Relaxed structures: Pbcn V2C(110) on C2/m Nb2Se(001)

2 cells of V2C(110) on 3 of Nb2Se(001), with [1-1-1] along [1-30]; the film is strained by +2.9% and −4.1% in the plane and +0.6% along its normal. The learned potential PET-MAD placed the film on the substrate, for up to three pairs of terminations. DFT then relaxed up to 6 Å on each side of the interface, with the rest of the substrate held and the rest of the film rigid, and the same atoms of each slab alone.

The interface (32 C, 48 Nb, 24 Se and 64 V atoms), relaxed in r2SCAN+rVV10:
168
Lattice="-5.1396 -6.9977 0 5.1396 -6.9977 0 0 0 44.8" pbc="T T F"
Se -0.004 -12.761 6.919
Se -1.717 -5.763 6.919
Se 1.709 -5.763 6.919
Nb -1.718 -10.77 7.139
Nb 1.709 -10.77 7.139
Nb -0.004 -3.773 7.139
Se -3.43 -8.759 7.311
Se -0.004 -8.759 7.311
Se 3.423 -8.759 7.311
Nb -3.428 -6.512 8.961
Nb -0.002 -6.512 8.961
Nb 3.424 -6.512 8.961
Nb -0.004 -11.076 9.181
Nb -1.717 -4.078 9.181
Nb 1.71 -4.078 9.181
Nb -1.717 -8.777 9.37
Nb 1.709 -8.777 9.37
Nb -0.004 -1.779 9.37
Nb 0 -13.385 11.287
Nb -1.713 -6.387 11.287
Nb 1.713 -6.387 11.287
Nb -1.713 -11.154 11.479
Nb 1.713 -11.154 11.479
Nb 0 -4.156 11.479
Nb -3.426 -8.759 11.692
Nb 0 -8.759 11.692
Nb 3.426 -8.759 11.692
Se -3.426 -6.427 13.277
Se 0 -6.427 13.277
Se 3.426 -6.427 13.277
Se -1.713 -9.424 13.682
Se 1.713 -9.424 13.682
Se 0 -2.426 13.682
Nb 0 -11.425 13.842
Nb -1.713 -4.428 13.842
Nb 1.713 -4.428 13.842
Nb -1.713 -10.387 16.129
Nb 1.713 -10.387 16.129
Nb 0 -3.39 16.129
Se 0 -12.389 16.289
Se -1.713 -5.391 16.289
Se 1.713 -5.391 16.289
Se -3.426 -8.388 16.694
Se 0 -8.388 16.694
Se 3.426 -8.388 16.694
Nb -3.426 -6.056 18.279
Nb 0 -6.056 18.279
Nb 3.426 -6.056 18.279
Nb 0 -10.659 18.492
Nb -1.713 -3.661 18.492
Nb 1.713 -3.661 18.492
Nb -1.723 -8.423 18.685
Nb 1.712 -8.383 18.689
Nb 0.012 -1.43 18.687
Nb 1.69 -5.968 20.643
Nb 0.08 -12.988 20.655
Nb 1.688 -10.734 20.672
Nb -1.836 -5.996 20.66
Nb -1.726 -10.774 20.793
Nb -0.008 -3.79 20.782
Nb -0.142 -8.33 20.906
Nb 3.504 -8.309 20.902
Nb -3.439 -8.393 21.019
Se 1.661 -8.919 22.647
Se -0.068 -6.048 22.575
Se 3.465 -5.986 22.582
Se -3.371 -6.329 22.954
Se -0.067 -2.213 22.959
Se -1.63 -9.348 23.081
Nb -1.978 -4.04 23.114
Nb 0.33 -11.142 23.3
Nb 1.554 -4.229 23.767
V -3.387 -8.617 24.724
V -1.14 -5.826 24.883
V 1.815 -8.718 24.956
V 3.6 -5.693 24.961
C 0.095 -11.609 25.452
V -0.801 -9.77 25.529
C 0.093 -7.949 25.517
V -3.961 -6.295 25.55
V -0.656 -2.828 25.509
C 0.286 -4.614 25.568
C 0.071 -0.925 25.557
V 1.217 -6.346 25.843
V 1.839 -10.934 26.299
C -2.43 -9.094 26.469
C -2.321 -5.64 26.509
C 2.809 -9.227 26.553
V 1.886 -3.901 26.557
V 3.68 -7.477 26.68
V -1.429 -7.431 26.686
C 2.845 -5.631 26.747
V -0.601 -11.832 27.387
V 1.046 -8.514 27.424
V -4.068 -8.386 27.384
V -0.66 -4.879 27.405
V -1.477 -9.562 28.292
V -3.243 -6.018 28.283
V -1.443 -2.584 28.31
V 1.854 -6.06 28.381
C 0.207 -12.319 29.19
V 1.139 -10.565 29.167
C 0.199 -8.838 29.212
V -0.712 -7.065 29.188
V 4.443 -7.061 29.188
C 0.188 -5.315 29.209
V 1.135 -3.561 29.159
C 0.22 -1.825 29.194
V -1.455 -11.652 30.149
C -2.358 -9.892 30.094
C 2.782 -9.892 30.094
V -3.266 -8.155 30.15
V 1.873 -8.155 30.15
C -2.363 -6.394 30.094
C 2.776 -6.394 30.094
V -1.455 -4.655 30.149
V -0.683 -9.166 30.982
V -4.038 -5.67 30.982
V 1.102 -5.67 30.982
V -0.683 -2.169 30.982
V 1.883 -10.338 31.881
V -1.466 -6.837 31.879
V 3.673 -6.837 31.879
V 1.883 -3.34 31.881
V -0.696 -11.351 32.713
V -4.024 -7.853 32.713
V 1.116 -7.853 32.713
V -0.696 -4.353 32.713
C 0.208 -13.113 32.768
C 0.211 -9.613 32.768
C 0.208 -6.115 32.768
C 0.212 -2.615 32.768
C -2.362 -10.702 33.647
C -2.358 -7.203 33.647
C 2.782 -7.203 33.647
C -2.362 -3.704 33.647
V -1.446 -8.963 33.69
V 3.693 -8.963 33.69
V -3.274 -5.465 33.69
V 1.865 -5.465 33.69
V 1.101 -9.985 34.535
V -0.681 -6.483 34.536
V 4.458 -6.483 34.536
V 1.101 -2.987 34.535
V -1.52 -11.093 35.436
V -3.198 -7.591 35.437
V 1.941 -7.591 35.437
V -1.52 -4.095 35.436
C 0.193 -10.371 36.274
C -4.911 -6.87 36.274
C 0.229 -6.87 36.274
C 0.193 -3.373 36.274
V 1.099 -12.108 36.385
V -0.676 -8.61 36.384
V 1.099 -5.11 36.385
V -0.676 -1.613 36.384
V 1.921 -9.698 37.099
V -1.496 -6.199 37.101
V 3.644 -6.199 37.101
V 1.921 -2.701 37.099
C -2.305 -7.98 37.409
C 2.835 -7.98 37.409
C -2.412 -4.482 37.409
C 2.727 -4.482 37.409
V -0.727 -10.75 37.927
V -3.994 -7.257 37.928
V 1.145 -7.257 37.928
V -0.727 -3.753 37.927

The strained slab of Pbcn V2C(110) alone (32 C and 64 V atoms), relaxed in r2SCAN+rVV10:
96
Lattice="-5.1396 -6.9977 0 5.1396 -6.9977 0 0 0 26.88" pbc="T T F"
V -3.338 -8.971 6.933
V 1.801 -8.972 6.933
V -1.42 -5.486 6.934
V 3.719 -5.485 6.934
C 0.258 -11.674 7.396
C 0.119 -8.174 7.394
C 0.257 -4.677 7.397
C 0.119 -1.176 7.394
V -0.695 -9.948 7.781
V -4.067 -6.449 7.785
V 1.073 -6.45 7.785
V -0.695 -2.951 7.78
V 1.813 -10.979 8.497
V -1.435 -7.48 8.5
V 3.704 -7.48 8.499
V 1.813 -3.981 8.497
C -2.385 -9.215 8.593
C 2.755 -9.215 8.593
C -2.376 -5.715 8.595
C 2.764 -5.715 8.594
V -0.656 -11.976 9.415
V 1.034 -8.479 9.414
V -0.656 -4.978 9.415
V 1.034 -1.481 9.414
V -1.486 -9.557 10.332
V -3.274 -6.058 10.333
V 1.866 -6.058 10.333
V -1.486 -2.559 10.332
C 0.188 -12.334 11.216
V 1.109 -10.572 11.164
C 0.191 -8.835 11.216
V -0.729 -7.074 11.164
V 4.41 -7.074 11.164
C 0.188 -5.336 11.216
V 1.109 -3.575 11.164
C 0.191 -1.838 11.216
C -2.377 -9.911 12.104
C 2.762 -9.911 12.104
C -2.383 -6.413 12.104
C 2.757 -6.413 12.104
V -1.475 -11.671 12.159
V -3.286 -8.174 12.16
V 1.854 -8.174 12.16
V -1.475 -4.673 12.159
V -0.703 -9.185 12.992
V -4.057 -5.689 12.991
V 1.082 -5.689 12.991
V -0.703 -2.188 12.992
V 1.864 -10.357 13.89
V -1.486 -6.856 13.888
V 3.654 -6.856 13.888
V 1.864 -3.359 13.89
V -0.716 -11.37 14.722
V -4.043 -7.872 14.723
V 1.096 -7.872 14.723
V -0.716 -4.372 14.722
C 0.188 -13.132 14.778
C 0.192 -9.632 14.778
C 0.188 -6.134 14.778
C 0.192 -2.634 14.778
C -2.382 -10.721 15.657
V -1.466 -8.982 15.699
V 3.674 -8.982 15.699
C -2.377 -7.221 15.657
C 2.762 -7.221 15.657
V -3.294 -5.484 15.699
V 1.846 -5.484 15.699
C -2.382 -3.723 15.657
V 1.081 -10.004 16.544
V -0.701 -6.502 16.546
V 4.438 -6.502 16.546
V 1.081 -3.006 16.544
V -1.54 -11.112 17.446
V -3.218 -7.61 17.447
V 1.922 -7.61 17.447
V -1.54 -4.114 17.446
C 0.174 -10.39 18.283
C -4.93 -6.889 18.284
C 0.209 -6.889 18.284
C 0.174 -3.392 18.283
V 1.08 -12.127 18.394
V -0.695 -8.629 18.393
V 1.08 -5.129 18.394
V -0.695 -1.632 18.393
V 1.902 -9.717 19.109
V -1.516 -6.218 19.111
V 3.624 -6.218 19.111
V 1.902 -2.72 19.109
C -2.325 -7.999 19.419
C 2.815 -7.999 19.419
C -2.432 -4.5 19.418
C 2.708 -4.5 19.418
V -0.747 -10.769 19.936
V -4.014 -7.276 19.937
V 1.125 -7.276 19.937
V -0.747 -3.772 19.936

The interface (32 C, 48 Nb, 24 Se and 64 V atoms), relaxed in r2SCAN+rVV10:
168
Lattice="-5.1396 -6.9977 0 5.1396 -6.9977 0 0 0 44.8" pbc="T T F"
Se -0.004 -12.761 6.956
Se -1.717 -5.763 6.956
Se 1.709 -5.763 6.956
Nb -1.718 -10.77 7.176
Nb 1.709 -10.77 7.176
Nb -0.004 -3.773 7.176
Se -3.43 -8.759 7.348
Se -0.004 -8.759 7.348
Se 3.423 -8.759 7.348
Nb -3.428 -6.512 8.998
Nb -0.002 -6.512 8.998
Nb 3.424 -6.512 8.998
Nb -0.004 -11.076 9.219
Nb -1.717 -4.078 9.219
Nb 1.71 -4.078 9.219
Nb -1.717 -8.777 9.408
Nb 1.709 -8.777 9.408
Nb -0.004 -1.779 9.408
Nb 0 -13.385 11.325
Nb -1.713 -6.387 11.325
Nb 1.713 -6.387 11.325
Nb -1.713 -11.154 11.516
Nb 1.713 -11.154 11.516
Nb 0 -4.156 11.516
Nb -3.426 -8.759 11.73
Nb 0 -8.759 11.73
Nb 3.426 -8.759 11.73
Se -3.426 -6.427 13.315
Se 0 -6.427 13.315
Se 3.426 -6.427 13.315
Se -1.713 -9.424 13.719
Se 1.713 -9.424 13.719
Se 0 -2.426 13.719
Nb 0 -11.425 13.88
Nb -1.713 -4.428 13.88
Nb 1.713 -4.428 13.88
Nb -1.713 -10.387 16.166
Nb 1.713 -10.387 16.166
Nb 0 -3.39 16.166
Se 0 -12.389 16.327
Se -1.713 -5.391 16.327
Se 1.713 -5.391 16.327
Se -3.426 -8.388 16.731
Se 0 -8.388 16.731
Se 3.426 -8.388 16.731
Nb -3.426 -6.056 18.316
Nb 0 -6.056 18.316
Nb 3.426 -6.056 18.316
Nb 0 -10.659 18.529
Nb -1.713 -3.661 18.529
Nb 1.713 -3.661 18.529
Nb -1.727 -8.42 18.727
Nb 1.709 -8.398 18.721
Nb 0.004 -1.43 18.723
Nb 0.077 -12.977 20.652
Nb 1.691 -10.732 20.722
Nb -1.766 -5.993 20.734
Nb 1.626 -5.965 20.658
Nb -1.743 -10.757 20.826
Nb -0.024 -3.763 20.841
Nb -0.105 -8.302 20.945
Nb -3.447 -8.396 21.047
Nb 3.495 -8.311 20.951
Se 3.434 -6.023 22.532
Se 1.685 -8.899 22.723
Se 0.002 -6.005 22.832
Se -3.548 -6.284 22.934
Se -1.658 -9.113 23.046
Nb -1.97 -4.001 23.027
Se -0.159 -2.147 23.108
Nb 0.126 -11.102 23.227
Nb 1.746 -4.087 23.393
V -3.528 -8.481 24.655
V -1.739 -5.837 24.716
V 3.466 -5.434 24.866
V 1.131 -8.696 24.985
V -1.06 -9.968 25.496
V -4.286 -6.321 25.543
V -0.87 -3.103 25.505
V 0.803 -6.255 25.559
V 1.568 -10.918 26.248
C 2.596 -9.217 26.265
C -2.638 -9.131 26.358
V -1.636 -7.422 26.445
V 3.453 -7.438 26.423
V 1.641 -3.901 26.381
C -2.641 -5.681 26.468
C 2.482 -5.705 26.521
C -0.027 -13.725 27.314
C -0.06 -10.246 27.275
V 0.915 -8.512 27.348
C 0.002 -6.726 27.344
V -0.975 -4.998 27.347
C -0.033 -3.242 27.307
V 0.876 -1.508 27.3
V -0.984 -11.997 27.395
V -1.735 -2.526 28.146
V -1.726 -9.5 28.173
V -3.524 -6.002 28.207
V 1.61 -5.995 28.243
V 0.866 -10.673 29.067
V -0.939 -7.154 29.091
V 4.201 -7.18 29.086
V 0.869 -3.653 29.078
V -1.687 -11.679 29.946
V -3.523 -8.181 29.931
V 1.614 -8.191 29.925
V -1.68 -4.68 29.944
C -2.589 -9.937 29.968
C 2.548 -9.947 29.958
C 2.537 -6.455 29.99
C -2.611 -6.442 29.981
V 0.875 -12.766 30.916
C -0.028 -11.006 30.861
V -0.936 -9.269 30.918
C -0.033 -7.508 30.862
V 0.875 -5.769 30.916
C -0.028 -4.009 30.861
V -0.936 -2.271 30.918
C -0.033 -0.51 30.862
V 1.646 -10.28 31.75
V -1.708 -6.784 31.749
V 3.432 -6.784 31.749
V 1.646 -3.283 31.75
V -0.926 -11.452 32.648
V -4.276 -7.951 32.646
V 0.864 -7.951 32.646
V -0.926 -4.454 32.648
V -1.689 -8.959 33.483
V 3.451 -8.959 33.483
C -2.612 -7.229 33.519
C 2.528 -7.229 33.519
V -3.511 -5.46 33.485
V 1.628 -5.46 33.485
C -2.589 -3.728 33.519
C 2.551 -3.728 33.519
C -0.019 -11.817 34.424
C -0.042 -8.319 34.424
C -0.019 -4.819 34.424
C -0.042 -1.321 34.424
V 0.899 -10.068 34.456
V -0.96 -6.571 34.456
V 4.179 -6.571 34.456
V 0.899 -3.071 34.456
V -1.676 -11.084 35.293
V -3.524 -7.584 35.295
V 1.615 -7.584 35.295
V -1.677 -4.086 35.293
V 0.86 -12.213 36.246
V -0.92 -8.711 36.248
V 0.86 -5.215 36.246
V -0.92 -1.713 36.248
V 1.684 -9.786 36.957
V -1.746 -6.285 36.955
V 3.393 -6.285 36.955
V 1.684 -2.788 36.957
C -2.609 -8.037 37.141
C 2.531 -8.037 37.141
C -2.591 -4.539 37.139
C 2.548 -4.539 37.139
V -0.86 -10.904 37.835
V -4.343 -7.405 37.833
V 0.797 -7.405 37.833
V -0.86 -3.906 37.835
C -0.156 -12.697 37.918
C 0.094 -9.201 37.921
C -0.156 -5.7 37.918
C 0.094 -2.203 37.921

The strained slab of Pbcn V2C(110) alone (32 C and 64 V atoms), relaxed in r2SCAN+rVV10:
96
Lattice="-5.1396 -6.9977 0 5.1396 -6.9977 0 0 0 26.88" pbc="T T F"
V 1.543 -9.216 6.764
V 1.546 -2.219 6.763
V -1.242 -12.046 6.925
V -1.244 -5.049 6.925
V -4.396 -6.659 7.644
V 0.744 -6.658 7.644
V -0.936 -9.785 7.663
V -0.936 -2.787 7.663
C -2.708 -5.738 8.159
C 2.432 -5.737 8.159
V 1.506 -10.954 8.299
V 1.505 -3.956 8.299
V -1.719 -7.43 8.433
V 3.419 -7.429 8.435
C -2.659 -9.192 8.461
C 2.481 -9.192 8.461
V -1.023 -12.034 9.247
V -1.023 -5.036 9.246
C -0.061 -13.763 9.399
C -0.115 -10.28 9.388
V 0.85 -8.553 9.429
C -0.061 -6.766 9.399
C -0.115 -3.282 9.388
V 0.85 -1.556 9.429
V -1.791 -9.533 10.235
V -3.468 -5.983 10.163
V 1.672 -5.982 10.163
V -1.791 -2.536 10.235
V 0.823 -10.688 11.108
V -0.982 -7.172 11.109
V 4.157 -7.172 11.11
V 0.823 -3.69 11.108
C -2.655 -9.96 12.018
C 2.484 -9.96 12.018
V -3.576 -8.188 11.97
V 1.563 -8.188 11.97
C -2.673 -6.451 11.982
C 2.466 -6.451 11.982
V -1.735 -4.701 11.971
V 3.405 -4.701 11.971
V 0.816 -12.78 12.944
C -0.086 -11.02 12.889
V -0.995 -9.282 12.945
C -0.092 -7.521 12.889
V 0.816 -5.782 12.944
C -0.086 -4.022 12.889
V -0.995 -2.284 12.945
C -0.092 -0.524 12.889
V 1.588 -10.294 13.777
V -1.767 -6.797 13.777
V 3.373 -6.797 13.777
V 1.588 -3.296 13.777
V -0.985 -11.465 14.676
V -4.335 -7.965 14.674
V 0.805 -7.965 14.674
V -0.985 -4.468 14.676
V -1.748 -8.972 15.51
V 3.392 -8.972 15.51
C -2.671 -7.242 15.546
C 2.469 -7.242 15.546
V -3.57 -5.473 15.512
V 1.57 -5.473 15.512
C -2.647 -3.742 15.546
C 2.492 -3.742 15.546
C -0.078 -11.83 16.452
V 0.841 -10.082 16.483
C -0.101 -8.332 16.451
V -1.019 -6.584 16.484
V 4.121 -6.584 16.484
C -0.078 -4.833 16.452
V 0.841 -3.084 16.483
C -0.101 -1.335 16.451
V -1.735 -11.097 17.321
V -3.583 -7.597 17.322
V 1.557 -7.597 17.322
V -1.735 -4.099 17.321
V 0.802 -12.226 18.273
V -0.978 -8.724 18.275
V 0.802 -5.228 18.273
V -0.978 -1.727 18.275
V 1.626 -9.799 18.985
V -1.805 -6.298 18.982
V 3.335 -6.298 18.982
V 1.626 -2.801 18.985
C -2.667 -8.051 19.169
C 2.472 -8.051 19.169
C -2.65 -4.553 19.166
C 2.489 -4.553 19.166
C -0.215 -12.711 19.945
V -0.919 -10.917 19.863
C 0.035 -9.214 19.948
V -4.401 -7.419 19.86
V 0.738 -7.419 19.86
C -0.215 -5.713 19.945
V -0.919 -3.92 19.863
C 0.035 -2.216 19.948

The interface (32 C, 48 Nb, 24 Se and 64 V atoms), relaxed in r2SCAN+rVV10:
168
Lattice="-5.1396 -6.9977 0 5.1396 -6.9977 0 0 0 44.8" pbc="T T F"
Se -0.004 -12.761 6.807
Se -1.717 -5.763 6.807
Se 1.709 -5.763 6.807
Nb -1.718 -10.77 7.027
Nb 1.709 -10.77 7.027
Nb -0.004 -3.773 7.027
Se -3.43 -8.759 7.199
Se -0.004 -8.759 7.199
Se 3.423 -8.759 7.199
Nb -3.428 -6.512 8.849
Nb -0.002 -6.512 8.849
Nb 3.424 -6.512 8.849
Nb -0.004 -11.076 9.069
Nb -1.717 -4.078 9.069
Nb 1.71 -4.078 9.069
Nb -1.717 -8.777 9.258
Nb 1.709 -8.777 9.258
Nb -0.004 -1.779 9.258
Nb 0 -13.385 11.175
Nb -1.713 -6.387 11.175
Nb 1.713 -6.387 11.175
Nb -1.713 -11.154 11.367
Nb 1.713 -11.154 11.367
Nb 0 -4.156 11.367
Nb -3.426 -8.759 11.58
Nb 0 -8.759 11.58
Nb 3.426 -8.759 11.58
Se -3.426 -6.427 13.165
Se 0 -6.427 13.165
Se 3.426 -6.427 13.165
Se -1.713 -9.424 13.57
Se 1.713 -9.424 13.57
Se 0 -2.426 13.57
Nb 0 -11.425 13.73
Nb -1.713 -4.428 13.73
Nb 1.713 -4.428 13.73
Nb -1.713 -10.387 16.017
Nb 1.713 -10.387 16.017
Nb 0 -3.39 16.017
Se 0 -12.389 16.177
Se -1.713 -5.391 16.177
Se 1.713 -5.391 16.177
Se -3.426 -8.388 16.581
Se 0 -8.388 16.581
Se 3.426 -8.388 16.581
Nb -3.426 -6.056 18.167
Nb 0 -6.056 18.167
Nb 3.426 -6.056 18.167
Nb 0 -10.659 18.38
Nb -1.713 -3.661 18.38
Nb 1.713 -3.661 18.38
Nb -1.716 -8.425 18.574
Nb 1.699 -8.409 18.576
Nb 0.001 -1.428 18.575
Nb 0.035 -12.95 20.46
Nb -1.671 -5.98 20.502
Nb 1.761 -10.75 20.618
Nb 1.735 -6.002 20.564
Nb -1.793 -10.744 20.694
Nb 0.041 -3.818 20.689
Nb -0.024 -8.352 20.836
Nb 3.459 -8.357 20.823
Nb -3.399 -8.33 20.81
Se -0.033 -6.112 22.545
Se 3.552 -6.108 22.547
Se -3.365 -5.899 22.48
Se 0.012 -2.071 22.644
Se 1.745 -9.029 22.731
Nb -0.01 -10.943 22.909
Se -1.949 -9.225 22.935
Nb -1.609 -4.028 23.345
Nb 1.777 -4.478 23.738
C 0.073 -3.932 24.911
V -0.746 -12.762 24.963
C 0.161 -11.018 25.027
V 1.094 -2.148 24.96
V 1.185 -9.31 25.065
V -0.654 -5.859 25.102
C 0.271 -0.38 25.111
C 0.302 -7.583 25.161
C -2.368 -5.035 25.684
C 2.693 -5.025 25.735
V -1.528 -10.289 25.864
C -2.435 -8.507 25.874
C 2.788 -8.535 25.88
V -3.275 -6.78 26.024
V 1.878 -6.838 25.99
V -1.468 -3.302 25.995
V 1.111 -11.393 26.723
V -0.777 -7.915 26.742
V 4.39 -7.833 26.747
V 1.051 -4.335 26.68
V -1.467 -5.513 27.64
V 3.633 -5.493 27.601
V -3.326 -9.049 27.663
V 1.844 -9.049 27.683
C 0.173 -11.794 28.51
V -0.77 -10.036 28.472
C 0.179 -8.301 28.523
V -4.025 -6.526 28.505
V 1.111 -6.528 28.483
C 0.187 -4.796 28.512
V -0.757 -3.033 28.504
C 0.17 -1.292 28.532
C -2.403 -9.348 29.429
C 2.74 -9.342 29.439
C -2.38 -5.845 29.422
C 2.753 -5.842 29.412
V 1.815 -11.115 29.467
V -1.469 -7.62 29.457
V 3.671 -7.606 29.469
V 1.816 -4.121 29.464
V -0.72 -12.122 30.31
V 1.065 -8.625 30.31
V -0.72 -5.124 30.31
V 1.065 -1.628 30.31
V -1.503 -9.793 31.207
V -3.292 -6.296 31.209
V 1.847 -6.296 31.209
V -1.503 -2.795 31.207
V 1.079 -10.808 32.041
V -0.732 -7.309 32.041
V 4.407 -7.309 32.041
V 1.079 -3.811 32.041
C 0.175 -12.568 32.096
C 0.171 -9.071 32.096
C 0.175 -5.571 32.096
C 0.171 -2.073 32.096
V -1.486 -11.921 33.01
C -2.401 -10.165 32.981
C 2.739 -10.165 32.981
V -3.308 -8.423 33.01
V 1.832 -8.423 33.01
C -2.392 -6.666 32.981
C 2.747 -6.666 32.981
V -1.486 -4.923 33.01
V -0.739 -9.422 33.856
V -4.053 -5.926 33.855
V 1.086 -5.926 33.855
V -0.74 -2.425 33.856
V 1.88 -10.627 34.77
V -1.534 -7.128 34.767
V 3.606 -7.128 34.767
V 1.881 -3.629 34.77
C 0.162 -13.368 35.578
V -0.753 -11.607 35.609
C 0.185 -9.87 35.579
V -4.04 -8.109 35.608
V 1.1 -8.109 35.608
C 0.162 -6.371 35.578
V -0.753 -4.61 35.609
C 0.185 -2.872 35.579
C -2.387 -7.455 36.624
C 2.752 -7.455 36.624
C -2.406 -3.956 36.631
C 2.733 -3.956 36.631
V -1.43 -9.22 36.667
V -3.36 -5.722 36.664
V 1.779 -5.722 36.664
V -1.43 -2.222 36.667
V 1.028 -10.21 37.318
V -0.682 -6.718 37.315
V 4.457 -6.718 37.315
V 1.028 -3.212 37.318
V -1.112 -11.549 38.035
V -3.67 -8.04 38.041
V 1.469 -8.04 38.041
V -1.112 -4.552 38.035

The strained slab of Pbcn V2C(110) alone (32 C and 64 V atoms), relaxed in r2SCAN+rVV10:
96
Lattice="-5.1396 -6.9977 0 5.1396 -6.9977 0 0 0 26.88" pbc="T T F"
C 0.003 -10.924 6.915
C -4.816 -7.425 6.915
C 0.324 -7.425 6.915
C 0.003 -3.926 6.914
V -0.64 -12.763 7.069
V 0.966 -9.264 7.069
V -0.64 -5.765 7.069
V 0.966 -2.266 7.069
C -2.407 -8.609 7.706
C 2.732 -8.609 7.706
C -2.406 -5.111 7.707
C 2.733 -5.111 7.707
V -1.557 -10.377 7.875
V -3.256 -6.878 7.876
V 1.883 -6.878 7.876
V -1.557 -3.38 7.875
V 1.055 -11.462 8.548
V -0.729 -7.963 8.548
V 4.411 -7.963 8.548
V 1.055 -4.465 8.548
V -3.355 -9.063 9.546
V 1.785 -9.063 9.546
V -1.459 -5.564 9.546
V 3.681 -5.564 9.546
C 0.185 -11.828 10.419
V -0.791 -10.072 10.397
C 0.141 -8.329 10.419
V -4.022 -6.574 10.398
V 1.118 -6.574 10.398
C 0.185 -4.83 10.419
V -0.792 -3.075 10.397
C 0.141 -1.331 10.419
C -2.422 -9.378 11.325
C 2.718 -9.378 11.325
C -2.391 -5.88 11.326
C 2.748 -5.88 11.326
V 1.809 -11.155 11.367
V -1.483 -7.655 11.366
V 3.657 -7.655 11.367
V 1.809 -4.157 11.367
V -0.729 -12.16 12.213
V 1.056 -8.664 12.212
V -0.729 -5.162 12.213
V 1.056 -1.666 12.212
V -1.512 -9.831 13.109
V -3.302 -6.334 13.111
V 1.838 -6.334 13.111
V -1.512 -2.833 13.109
V 1.07 -10.847 13.943
V -0.742 -7.347 13.943
V 4.397 -7.347 13.943
V 1.07 -3.849 13.943
C 0.165 -12.607 13.998
C 0.162 -9.109 13.999
C 0.166 -5.609 13.998
C 0.162 -2.111 13.999
C -2.41 -10.203 14.884
C 2.729 -10.203 14.884
V -3.317 -8.461 14.913
V 1.822 -8.461 14.913
C -2.402 -6.704 14.884
C 2.738 -6.704 14.884
V -1.495 -4.962 14.912
V 3.644 -4.962 14.912
V -0.749 -9.461 15.758
V -4.063 -5.964 15.758
V 1.077 -5.964 15.758
V -0.749 -2.463 15.758
V 1.871 -10.665 16.673
V -1.543 -7.166 16.669
V 3.596 -7.166 16.669
V 1.871 -3.667 16.673
C 0.152 -13.407 17.48
V -0.763 -11.646 17.512
C 0.176 -9.908 17.481
V -4.049 -8.147 17.51
V 1.09 -8.147 17.51
C 0.152 -6.409 17.48
V -0.763 -4.648 17.512
C 0.176 -2.91 17.481
C -2.397 -7.493 18.526
C 2.743 -7.493 18.526
C -2.416 -3.994 18.533
C 2.724 -3.994 18.533
V -1.44 -9.258 18.569
V -3.37 -5.76 18.567
V 1.77 -5.76 18.567
V -1.44 -2.261 18.569
V 1.018 -10.248 19.22
V -0.692 -6.756 19.218
V 4.447 -6.756 19.218
V 1.018 -3.25 19.22
V -1.121 -11.588 19.937
V -3.68 -8.078 19.944
V 1.46 -8.078 19.944
V -1.121 -4.59 19.937
